Relaxed structures from a DFT study of an O vacancy holding one H in amorphous In-W oxide (In:W = 14:1)

They can include metastable forms and reference structures, such as a clean host or a free molecule. Learned potentials proposed many of the starting structures, and made any amorphous part.

A periodic cell (HIn56O95W4, charge +1), relaxed in r2SCAN:
156
Lattice="12.7012 0 0 0 12.7012 0 0 0 12.7012" pbc="T T T"
In 4.24 7.33 0.402
O 5.714 11.018 0.423
O 1.384 2.654 0.481
O 7.991 7.617 0.454
O 8.908 10.557 0.526
O 2.12 12.011 0.561
O 7.064 3.055 0.691
In 6.247 0.356 0.796
In 3.082 1.273 0.855
O 3.01 9.013 0.884
O 0.76 6.219 1.005
In 12.159 1.84 1.302
In 5.439 4.33 1.263
In 10.396 9.11 1.262
O 0.078 9.182 1.302
In 11.435 5.455 1.422
In 3.763 10.839 1.358
In 1.988 4.501 1.454
In 0.297 11.351 1.613
O 5.674 8.433 1.723
In 8.836 2.836 1.798
O 9.524 4.769 1.787
O 3.651 5.896 1.811
O 3.815 3.164 1.856
In 8.354 6.426 2.2
O 4.403 12.663 2.184
O 12.402 3.725 2.32
In 9.007 11.883 2.252
O 10.112 1.273 2.419
O 10.359 7.367 2.373
O 10.883 10.789 2.43
O 7.456 0.571 2.503
O 6.519 5.509 2.569
In 0.645 7.638 2.615
O 12.64 0.408 2.697
O 7.505 10.18 2.923
O 2.423 1.61 3.198
W 6.133 9.096 3.308
O 1.666 11.024 3.342
H 7.497 7.811 3.446
O 1.953 4.273 3.623
O 12.414 5.954 3.578
O 8.027 3.284 3.721
O 4.801 10.336 3.675
O 2.265 7.884 3.774
W 3.505 2.851 3.967
In 3.579 6.377 4.035
O 5.024 1.861 4.078
O 4.476 4.495 4.159
W 0.01 4.031 4.309
O 12.357 8.745 4.317
In 4.664 12.367 4.29
In 1.23 0.196 4.362
In 10.807 1.01 4.39
O 5.145 7.805 4.41
O 9.383 11.845 4.441
In 6.521 4.7 4.497
O 8.817 5.924 4.534
In 10.829 6.978 4.482
In 11.004 10.347 4.503
In 7.346 1.505 4.574
O 12.681 2.232 4.602
O 10.969 4.183 4.719
In 1.591 9.583 4.823
O 12.022 12.163 5.125
O 9.714 8.751 5.255
O 6.888 9.316 5.335
O 6.547 12.471 5.44
O 3 12.662 5.48
In 9.089 3.983 5.58
In 7.97 7.495 5.643
O 9.349 1.829 5.697
O 2.944 2.769 5.706
In 8.12 10.952 5.759
O 6.696 3.072 5.894
O 0.677 4.577 5.934
O 6.528 6.063 6.105
In 4.995 9.05 6.234
O 3.326 6.158 6.282
O 2.924 8.974 6.325
O 10.877 6.478 6.497
O 1.005 10.817 6.517
O 10.925 10.544 6.774
O 0.74 0.657 6.935
O 4.667 10.974 6.87
In 2.559 4.341 7.186
W 12.187 11.848 7.213
In 2.837 1.09 7.308
In 10.692 8.42 7.336
In 2.073 7.44 7.532
In 5.183 6.168 7.648
O 8.59 7.665 7.635
O 0.13 8.242 7.645
O 11.002 0.478 7.705
O 11.245 3.288 7.651
O 8.467 3.991 7.653
In 11.948 5.242 7.732
In 2.77 10.746 7.732
In 6.05 12.279 7.676
O 7.685 10.793 7.771
In 6.255 2.85 7.914
O 4.808 1.282 7.953
In 9.485 2.035 7.988
O 4.554 4.168 8.033
O 5.552 8.351 8.208
In 12.671 2.032 8.326
O 1.206 5.644 8.334
O 7.627 1.075 8.362
O 1.949 2.73 8.44
In 8.491 5.714 8.88
In 7.519 8.947 8.938
O 12.652 11.338 8.869
O 2.515 9.078 9.018
O 2.748 12.384 8.972
O 3.606 6.448 9.11
O 10.586 5.682 9.316
O 6.391 5.798 9.413
O 10.764 9.038 9.372
In 0.274 9.272 9.467
O 5.751 12.046 9.782
In 4.152 8.232 10.033
O 9.656 2.392 10.118
O 5.84 2.811 10.106
In 4.698 4.654 10.24
In 7.749 12.359 10.168
In 4.46 0.887 10.268
O 12.659 1.273 10.277
O 8.518 7.465 10.257
O 9.841 12.159 10.271
O 0.026 4.235 10.526
In 1.515 5.868 10.467
O 7.809 10.175 10.636
In 10.732 7.279 10.747
O 0.235 7.513 10.722
In 1.432 2.804 10.985
In 10.611 4.146 11.008
O 8.384 4.681 10.985
In 9.904 10.279 10.97
In 1.163 12.289 11.135
O 2.589 1.121 11.21
O 2.843 4.368 11.154
O 0.918 10.267 11.187
In 10.773 0.969 11.303
In 7.582 2.778 11.334
In 7.215 6.446 11.548
O 2.806 7.332 11.522
O 5.615 8.21 11.53
O 7.785 0.767 11.945
O 10.909 8.917 12.031
O 5.416 5.488 12.198
O 10.829 5.823 12.201
O 4.838 1.299 12.369
In 1.269 8.573 12.362
In 7.049 9.528 12.628
O 12.164 12.669 12.63
O 10.658 2.613 12.673

A periodic cell (HIn56O95W4, charge +1), relaxed in HSE06:
156
Lattice="12.7012 0 0 0 12.7012 0 0 0 12.7012" pbc="T T T"
In 4.239 7.337 0.393
O 7.939 7.587 0.44
O 5.748 11.026 0.395
O 1.404 2.662 0.501
O 8.889 10.532 0.567
O 2.122 12.018 0.588
O 7.066 3.066 0.692
In 6.261 0.363 0.776
O 3.039 9.046 0.836
In 3.094 1.283 0.872
O 0.742 6.192 1.041
In 12.154 1.844 1.32
In 5.442 4.349 1.264
In 10.411 9.125 1.268
O 0.096 9.18 1.293
In 3.81 10.857 1.282
In 11.42 5.437 1.425
In 1.99 4.509 1.48
O 5.661 8.455 1.733
In 0.305 11.345 1.66
In 8.814 2.844 1.829
O 9.509 4.769 1.792
O 3.65 5.912 1.799
O 3.826 3.179 1.852
In 8.345 6.433 2.187
O 4.41 12.655 2.167
O 12.377 3.719 2.336
In 8.988 11.862 2.274
O 10.101 1.292 2.443
O 10.341 7.378 2.363
O 10.881 10.788 2.444
O 7.458 0.566 2.487
O 6.532 5.493 2.576
In 0.607 7.624 2.62
O 12.654 0.415 2.693
O 7.484 10.173 2.959
O 2.435 1.617 3.202
W 6.112 9.097 3.317
H 7.475 7.796 3.447
O 1.611 11.017 3.387
O 1.939 4.257 3.616
O 12.374 5.942 3.583
O 8 3.285 3.735
O 4.81 10.35 3.68
O 2.228 7.865 3.768
W 3.501 2.861 3.961
In 3.568 6.393 4.041
O 5.021 1.885 4.068
O 4.46 4.514 4.142
W 12.689 4.025 4.316
O 12.34 8.744 4.307
In 4.653 12.382 4.261
In 1.22 0.193 4.369
In 10.79 1.014 4.401
O 5.115 7.823 4.407
O 9.369 11.823 4.448
In 6.496 4.71 4.505
In 10.813 6.981 4.487
In 10.995 10.346 4.516
In 7.324 1.522 4.589
O 12.668 2.235 4.598
O 8.827 5.924 4.559
O 10.964 4.165 4.753
In 1.57 9.558 4.835
O 12.002 12.176 5.127
O 9.72 8.739 5.262
O 6.874 9.29 5.338
O 6.526 12.486 5.421
O 3.01 12.698 5.451
In 9.068 3.979 5.575
O 9.338 1.833 5.697
O 2.963 2.793 5.692
In 7.979 7.492 5.656
In 8.062 10.953 5.723
O 6.708 3.098 5.911
O 0.678 4.567 5.916
O 6.507 6.086 6.088
In 4.986 9.047 6.243
O 3.319 6.156 6.288
O 2.919 8.964 6.323
O 10.931 6.499 6.503
O 1.025 10.837 6.498
O 10.972 10.523 6.765
O 0.747 0.645 6.936
O 4.668 10.963 6.875
In 2.56 4.348 7.185
W 12.198 11.847 7.207
In 2.859 1.096 7.283
In 10.721 8.418 7.337
In 2.085 7.439 7.547
O 8.51 4.008 7.645
In 5.189 6.163 7.647
O 8.607 7.662 7.636
O 11.012 0.461 7.701
O 11.284 3.267 7.696
In 11.945 5.224 7.73
O 0.162 8.261 7.659
In 2.77 10.746 7.724
O 7.667 10.786 7.735
In 6.042 12.269 7.68
O 4.832 1.281 7.928
In 6.251 2.837 7.92
In 9.504 2.045 7.994
O 4.562 4.173 8.032
O 5.565 8.343 8.201
In 0.003 2.005 8.34
O 1.197 5.643 8.332
O 7.649 1.082 8.365
O 1.962 2.724 8.396
O 12.658 11.325 8.845
In 8.507 5.711 8.89
In 7.523 8.943 8.915
O 2.816 12.403 8.916
O 2.538 9.094 9.022
O 3.608 6.466 9.087
O 10.598 5.679 9.325
O 6.396 5.788 9.407
O 10.783 9.021 9.374
In 0.289 9.274 9.471
O 5.771 12.064 9.777
In 4.152 8.224 10.029
O 9.679 2.394 10.121
O 5.84 2.809 10.104
In 4.705 4.643 10.226
O 8.515 7.458 10.249
In 7.757 12.379 10.166
In 4.436 0.856 10.254
O 12.669 1.271 10.291
O 9.834 12.155 10.326
In 1.506 5.867 10.463
O 0.044 4.235 10.562
O 7.814 10.171 10.614
O 0.244 7.525 10.736
In 10.745 7.266 10.758
In 9.897 10.254 10.932
In 1.437 2.806 11.018
In 10.626 4.137 11.005
O 8.385 4.676 10.976
O 2.845 4.365 11.094
O 2.571 1.108 11.197
O 0.93 10.281 11.178
In 1.133 12.303 11.238
In 10.789 0.976 11.302
In 7.57 2.795 11.337
In 7.206 6.437 11.526
O 2.801 7.327 11.522
O 5.598 8.212 11.526
O 7.764 0.793 11.924
O 10.864 8.909 12.032
O 5.418 5.477 12.187
O 10.835 5.805 12.2
O 4.816 1.251 12.359
In 1.293 8.6 12.353
In 7.06 9.515 12.613
O 10.696 2.603 12.664
O 12.164 12.671 12.651

A periodic cell (In56O96W4), relaxed in r2SCAN:
156
Lattice="12.7012 0 0 0 12.7012 0 0 0 12.7012" pbc="T T T"
O 5.708 11.08 0.238
In 4.251 7.353 0.402
O 7.938 7.576 0.431
O 1.41 2.657 0.469
O 2.198 12.005 0.494
O 8.862 10.509 0.608
O 7.109 3.136 0.666
In 6.269 0.346 0.816
In 3.078 1.265 0.888
O 2.985 9.014 0.855
O 0.765 6.205 1.014
In 5.449 4.337 1.248
In 3.829 10.814 1.238
In 12.172 1.829 1.295
In 10.413 9.105 1.283
O 0.082 9.187 1.286
In 11.443 5.418 1.409
In 2.002 4.495 1.469
In 0.359 11.35 1.54
O 5.586 8.652 1.713
O 9.542 4.709 1.798
O 3.675 5.906 1.806
In 8.793 2.782 1.865
O 3.83 3.176 1.868
In 8.38 6.386 2.162
O 4.477 12.555 2.208
O 12.439 3.72 2.306
O 10.459 7.305 2.323
In 8.978 11.882 2.296
O 7.55 0.741 2.447
O 10.184 1.294 2.447
O 10.866 10.792 2.441
O 0.025 0.383 2.629
O 6.526 5.5 2.572
In 0.631 7.624 2.615
O 7.185 10.601 2.927
O 2.486 1.567 3.177
W 6.234 9.133 3.325
O 1.693 11.032 3.316
O 7.702 8.009 3.39
O 1.968 4.212 3.626
O 12.463 5.917 3.63
O 2.285 7.863 3.74
O 8.026 3.292 3.778
W 3.544 2.831 3.967
In 3.665 6.416 4.017
O 5.05 1.817 4.058
O 4.784 10.232 4.059
O 4.489 4.485 4.165
In 1.236 0.19 4.343
W 0.045 4 4.306
O 12.4 8.747 4.289
In 4.659 12.295 4.314
In 10.794 1.03 4.432
O 5.221 7.783 4.446
In 6.543 4.72 4.513
In 10.842 6.928 4.475
In 11.012 10.328 4.498
O 9.368 11.839 4.464
In 7.302 1.531 4.623
O 0.019 2.183 4.576
O 8.87 5.871 4.564
O 10.994 4.093 4.695
In 1.638 9.585 4.77
O 12.009 12.162 5.102
O 9.823 8.685 5.26
O 6.964 9.392 5.444
O 6.53 12.51 5.525
O 2.987 12.64 5.509
In 9.131 4.003 5.61
In 7.979 7.521 5.568
O 9.324 1.829 5.731
O 2.981 2.735 5.702
O 6.625 3.074 5.916
O 0.693 4.515 5.949
In 8.132 11.047 5.872
O 6.606 6.036 6.141
In 4.979 9.173 6.134
O 3.338 6.154 6.264
O 2.905 8.985 6.32
O 10.892 6.416 6.5
O 0.946 10.79 6.495
O 10.848 10.566 6.768
O 0.719 0.637 6.935
O 4.625 10.998 7.026
In 2.59 4.324 7.164
W 12.156 11.83 7.196
In 10.692 8.386 7.31
In 2.812 1.047 7.35
In 2.074 7.431 7.499
O 11.227 3.29 7.64
In 5.194 6.22 7.613
O 8.591 7.681 7.603
O 0.119 8.214 7.636
O 10.985 0.483 7.692
O 8.456 3.978 7.663
In 2.699 10.71 7.738
In 6.006 12.319 7.75
In 11.976 5.227 7.751
In 6.244 2.873 7.931
O 7.694 10.88 7.887
In 9.468 2.03 8
O 4.57 4.202 8.032
O 4.75 1.31 8.058
O 5.533 8.385 8.175
In 12.663 2.038 8.294
O 1.236 5.638 8.32
O 7.596 1.106 8.396
O 1.944 2.726 8.415
In 8.498 5.737 8.836
In 7.5 8.949 8.909
O 12.584 11.301 8.854
O 2.479 9.037 9.015
O 2.581 12.315 9.01
O 3.623 6.453 9.102
O 10.59 5.675 9.308
O 6.4 5.835 9.4
O 10.766 9.008 9.358
In 0.258 9.242 9.46
O 5.733 12.104 9.857
In 4.155 8.243 10.009
O 9.681 2.363 10.118
O 5.864 2.866 10.137
O 0.008 1.262 10.234
In 4.698 4.709 10.224
O 8.524 7.47 10.233
In 7.754 12.331 10.183
O 9.844 12.144 10.292
In 4.572 1.026 10.376
O 0.04 4.225 10.478
In 1.531 5.868 10.45
O 7.812 10.154 10.644
In 10.718 7.256 10.75
O 0.221 7.491 10.724
O 8.408 4.686 10.939
In 9.908 10.244 10.93
In 1.444 2.799 10.978
In 10.63 4.127 10.984
In 1.284 12.269 10.966
O 2.85 4.367 11.132
O 2.658 1.154 11.188
O 0.916 10.259 11.167
In 10.848 0.939 11.28
In 7.636 2.789 11.339
In 7.215 6.434 11.511
O 2.81 7.326 11.511
O 5.597 8.222 11.523
O 7.766 0.777 11.941
O 10.877 8.897 12.036
O 5.409 5.506 12.186
O 10.836 5.793 12.191
In 1.263 8.561 12.344
O 4.865 1.399 12.476
O 10.729 2.593 12.625
In 7.034 9.517 12.63
O 12.234 12.653 12.586

A periodic cell (In56O96W4), relaxed in HSE06:
156
Lattice="12.7012 0 0 0 12.7012 0 0 0 12.7012" pbc="T T T"
O 5.764 11.094 0.228
In 4.248 7.363 0.391
O 7.877 7.54 0.425
O 1.434 2.671 0.485
O 2.237 12.016 0.487
O 7.116 3.136 0.685
O 8.822 10.464 0.677
In 6.287 0.363 0.824
O 3.015 9.049 0.801
In 3.08 1.275 0.913
O 0.75 6.194 1.042
In 3.883 10.834 1.156
In 12.167 1.845 1.315
In 5.455 4.352 1.25
In 10.436 9.13 1.277
O 0.1 9.203 1.261
In 11.426 5.416 1.413
In 2.001 4.509 1.488
In 0.399 11.362 1.526
O 5.569 8.688 1.733
O 9.526 4.721 1.804
O 3.675 5.928 1.794
In 8.772 2.801 1.92
O 3.84 3.2 1.871
In 8.366 6.397 2.158
O 4.494 12.533 2.207
O 12.428 3.732 2.31
O 10.449 7.323 2.305
In 8.928 11.82 2.342
O 7.571 0.725 2.451
O 10.205 1.369 2.484
O 10.843 10.796 2.457
O 0.065 0.389 2.589
O 6.543 5.469 2.586
In 0.597 7.625 2.609
O 7.166 10.585 3.01
O 2.503 1.574 3.174
O 1.653 11.032 3.341
O 7.655 7.984 3.405
W 6.203 9.117 3.353
O 1.958 4.205 3.616
O 12.434 5.913 3.631
O 2.247 7.848 3.732
O 7.999 3.293 3.817
O 5.052 1.84 4.045
W 3.547 2.84 3.959
In 3.64 6.425 4.015
O 4.79 10.239 4.109
O 4.471 4.504 4.155
In 1.224 0.19 4.333
W 0.033 3.997 4.303
O 12.385 8.756 4.27
In 4.641 12.299 4.299
O 5.173 7.796 4.441
In 10.77 1.046 4.452
In 6.513 4.718 4.53
In 10.834 6.933 4.472
In 11.004 10.335 4.504
O 9.347 11.827 4.489
O 0.017 2.189 4.554
O 8.892 5.876 4.587
In 7.28 1.546 4.668
O 10.998 4.078 4.716
In 1.617 9.573 4.766
O 11.988 12.187 5.091
O 9.826 8.676 5.257
O 6.943 9.352 5.467
O 6.497 12.524 5.53
O 2.988 12.676 5.491
In 9.129 4.009 5.609
In 7.992 7.512 5.579
O 9.31 1.84 5.743
O 3.002 2.756 5.681
In 8.057 11.041 5.836
O 6.607 3.085 5.947
O 0.698 4.508 5.925
O 6.584 6.056 6.119
In 4.959 9.179 6.149
O 3.333 6.152 6.275
O 2.89 8.98 6.31
O 10.943 6.437 6.499
O 0.951 10.811 6.472
O 10.89 10.546 6.747
O 0.712 0.629 6.934
O 4.609 10.986 7.067
In 2.595 4.324 7.157
W 12.156 11.833 7.188
In 10.717 8.384 7.295
In 2.811 1.028 7.352
In 2.078 7.424 7.495
O 8.497 3.999 7.647
In 5.203 6.207 7.615
O 8.608 7.675 7.605
O 0.145 8.232 7.634
O 10.981 0.468 7.679
O 11.254 3.28 7.669
In 11.974 5.217 7.748
In 2.676 10.693 7.734
In 5.992 12.303 7.779
In 6.218 2.844 7.944
O 7.668 10.869 7.857
In 9.474 2.041 8.009
O 4.576 4.2 8.034
O 4.742 1.29 8.075
O 5.54 8.369 8.175
In 12.687 2.029 8.291
O 1.231 5.639 8.313
O 7.599 1.114 8.405
O 1.952 2.72 8.361
In 8.516 5.732 8.843
O 12.556 11.279 8.83
In 7.499 8.939 8.886
O 2.498 9.019 9.005
O 2.546 12.295 8.986
O 3.64 6.445 9.097
O 10.603 5.672 9.315
O 10.787 8.978 9.344
O 6.413 5.821 9.393
In 0.273 9.232 9.454
O 5.745 12.131 9.879
In 4.157 8.225 10.003
O 9.71 2.357 10.118
O 0.036 1.265 10.221
O 5.864 2.87 10.15
In 4.699 4.711 10.216
O 8.524 7.461 10.228
In 7.758 12.346 10.205
O 9.832 12.144 10.346
In 4.597 1.048 10.409
In 1.525 5.865 10.442
O 0.061 4.223 10.493
O 7.822 10.148 10.619
O 0.228 7.497 10.735
In 10.73 7.239 10.762
In 9.914 10.216 10.845
O 8.415 4.676 10.936
In 1.449 2.802 11.012
In 10.655 4.111 10.976
In 1.304 12.278 10.96
O 2.849 4.367 11.084
O 0.952 10.263 11.131
O 2.67 1.164 11.158
In 10.896 0.932 11.268
In 7.636 2.806 11.356
In 7.213 6.418 11.493
O 2.805 7.317 11.507
O 5.577 8.229 11.523
O 7.735 0.806 11.931
O 10.822 8.9 12.021
O 5.415 5.494 12.177
O 10.848 5.769 12.186
In 1.29 8.589 12.325
O 4.853 1.379 12.506
O 10.802 2.577 12.591
In 7.048 9.5 12.616
O 12.282 12.635 12.555
